Relaxed crystal structures

VGa3 (I4/mmm), relaxed in PBE:
{"group": "I4/mmm", "cell": {"a": 3.74, "c": 8.516}, "sites": [["V", "2a", 0, 0, 0], ["Ga", "2b", 0, 0, 0.5], ["Ga", "4d", 0, 0.5, 0.25]]}

NaGa3 (I-4m2), relaxed in r2SCAN:
{"group": "I-4m2", "cell": {"a": 4.413, "c": 9.386}, "sites": [["Na", "2a", 0, 0, 0], ["Ga", "2c", 0, 0.5, 0.25], ["Ga", "4e", 0, 0, 0.3671]]}

ReGa3 (Cmmm), relaxed in r2SCAN:
{"group": "Cmmm", "cell": {"a": 4.359, "b": 12.526, "c": 2.664}, "sites": [["Re", "2a", 0, 0, 0], ["Ga", "2c", 0.5, 0, 0.5], ["Ga", "4j", 0, 0.1844, 0.5]]}

PaGa3 (Pm-3m), relaxed in r2SCAN:
{"group": "Pm-3m", "cell": {"a": 4.273}, "sites": [["Pa", "1a", 0, 0, 0], ["Ga", "3c", 0, 0.5, 0.5]]}

PaGa3 (I4/mmm), relaxed in r2SCAN:
{"group": "I4/mmm", "cell": {"a": 4.212, "c": 8.92}, "sites": [["Pa", "2a", 0, 0, 0], ["Ga", "2b", 0, 0, 0.5], ["Ga", "4d", 0, 0.5, 0.25]]}
